Relaxed crystal structures

GdNiGa4 (Cmcm), relaxed in r2SCAN:
{"group": "Cmcm", "cell": {"a": 4.084, "b": 15.275, "c": 6.53}, "sites": [["Gd", "4c", 0, 0.3827, 0.25], ["Ni", "4c", 0, 0.7241, 0.25], ["Ga", "4a", 0, 0, 0], ["Ga", "4c", 0, 0.5728, 0.25], ["Ga", "8f", 0, 0.1873, 0.0525]]}

LuNiGa4 (Cmcm), relaxed in r2SCAN:
{"group": "Cmcm", "cell": {"a": 4.015, "b": 14.867, "c": 6.553}, "sites": [["Lu", "4c", 0, 0.3778, 0.25], ["Ni", "4c", 0, 0.7247, 0.25], ["Ga", "4a", 0, 0, 0], ["Ga", "4c", 0, 0.5682, 0.25], ["Ga", "8f", 0, 0.1844, 0.0514]]}

LuNiAl4 (Cmcm), relaxed in r2SCAN:
{"group": "Cmcm", "cell": {"a": 3.995, "b": 15.066, "c": 6.582}, "sites": [["Lu", "4c", 0, 0.3797, 0.25], ["Ni", "4c", 0, 0.7276, 0.25], ["Al", "4a", 0, 0, 0], ["Al", "4c", 0, 0.5749, 0.25], ["Al", "8f", 0, 0.1878, 0.0529]]}

ScNiGa4 (Cmcm), relaxed in r2SCAN:
{"group": "Cmcm", "cell": {"a": 3.967, "b": 14.626, "c": 6.521}, "sites": [["Sc", "4c", 0, 0.3759, 0.25], ["Ni", "4c", 0, 0.7246, 0.25], ["Ga", "4a", 0, 0, 0], ["Ga", "4c", 0, 0.5654, 0.25], ["Ga", "8f", 0, 0.1829, 0.0491]]}

ScNiGa4H (Cmcm), no spin, relaxed in r2SCAN:
{"group": "Cmcm", "cell": {"a": 3.933, "b": 14.594, "c": 6.907}, "sites": [["Sc", "4c", 0, 0.3778, 0.25], ["Ni", "4c", 0, 0.7227, 0.25], ["Ga", "4a", 0, 0, 0], ["Ga", "4c", 0, 0.5623, 0.25], ["Ga", "8f", 0, 0.1833, 0.0573], ["H", "4c", 0, 0.8283, 0.25]]}

LuNiGa4H (Cmcm), no spin, relaxed in r2SCAN:
{"group": "Cmcm", "cell": {"a": 3.993, "b": 15.008, "c": 6.831}, "sites": [["Lu", "4c", 0, 0.3798, 0.25], ["Ni", "4c", 0, 0.7199, 0.25], ["Ga", "4a", 0, 0, 0], ["Ga", "4c", 0, 0.565, 0.25], ["Ga", "8f", 0, 0.1833, 0.0576], ["H", "4c", 0, 0.8229, 0.25]]}

ScNiB4 (Cmmm), relaxed in r2SCAN:
{"group": "Cmmm", "cell": {"a": 7.125, "b": 9.09, "c": 3.232}, "sites": [["Sc", "4i", 0, 0.3013, 0], ["Ni", "4g", 0.1773, 0, 0], ["B", "4h", 0.3775, 0, 0.5], ["B", "8q", 0.2252, 0.1574, 0.5], ["B", "4j", 0, 0.0944, 0.5]]}

Sc2Ni2B8H (Amm2), no spin, relaxed in r2SCAN:
{"group": "Amm2", "cell": {"a": 3.255, "b": 9.156, "c": 7.174}, "sites": [["Sc", "4d", 0, 0.2984, 0], ["Ni", "2a", 0, 0, 0.169], ["Ni", "2a", 0, 0, 0.8191], ["B", "2b", 0.5, 0, 0.3779], ["B", "2b", 0.5, 0, 0.6249], ["B", "4e", 0.5, 0.1588, 0.2207], ["B", "4e", 0.5, 0.1579, 0.7731], ["B", "4e", 0.5, 0.0939, -0.0036], ["H", "2a", 0, 0, 0.3988]]}

LuNiB4 (Cmmm), relaxed in r2SCAN:
{"group": "Cmmm", "cell": {"a": 7.191, "b": 9.199, "c": 3.334}, "sites": [["Lu", "4i", 0, 0.3007, 0], ["Ni", "4g", 0.177, 0, 0], ["B", "4h", 0.375, 0, 0.5], ["B", "8q", 0.2239, 0.1562, 0.5], ["B", "4j", 0, 0.0927, 0.5]]}

ScNiB4 (Cmmm), relaxed in PBE:
{"group": "Cmmm", "cell": {"a": 7.142, "b": 9.106, "c": 3.248}, "sites": [["Sc", "4i", 0, 0.3014, 0], ["Ni", "4g", 0.1778, 0, 0], ["B", "4h", 0.3776, 0, 0.5], ["B", "8q", 0.2256, 0.1575, 0.5], ["B", "4j", 0, 0.0947, 0.5]]}

LuNiB4 (Cmmm), relaxed in PBE:
{"group": "Cmmm", "cell": {"a": 7.21, "b": 9.22, "c": 3.353}, "sites": [["Lu", "4i", 0, 0.3007, 0], ["Ni", "4g", 0.1775, 0, 0], ["B", "4h", 0.3752, 0, 0.5], ["B", "8q", 0.2242, 0.1563, 0.5], ["B", "4j", 0, 0.0928, 0.5]]}

YNiB4 (Cmmm), relaxed in r2SCAN:
{"group": "Cmmm", "cell": {"a": 7.269, "b": 9.305, "c": 3.41}, "sites": [["Y", "4i", 0, 0.3004, 0], ["Ni", "4g", 0.1764, 0, 0], ["B", "4h", 0.372, 0, 0.5], ["B", "8q", 0.2228, 0.1546, 0.5], ["B", "4j", 0, 0.0915, 0.5]]}

ScPdGa4 (Cmcm), relaxed in r2SCAN:
{"group": "Cmcm", "cell": {"a": 4.11, "b": 14.944, "c": 6.664}, "sites": [["Sc", "4c", 0, 0.3745, 0.25], ["Pd", "4c", 0, 0.7226, 0.25], ["Ga", "4a", 0, 0, 0], ["Ga", "4c", 0, 0.5573, 0.25], ["Ga", "8f", 0, 0.1746, 0.0472]]}

ScPtB4 (Cmmm), relaxed in r2SCAN:
{"group": "Cmmm", "cell": {"a": 7.312, "b": 9.247, "c": 3.495}, "sites": [["Sc", "4i", 0, 0.2967, 0], ["Pt", "4g", 0.1981, 0, 0], ["B", "4h", 0.3847, 0, 0.5], ["B", "8q", 0.2198, 0.1614, 0.5], ["B", "4j", 0, 0.097, 0.5]]}
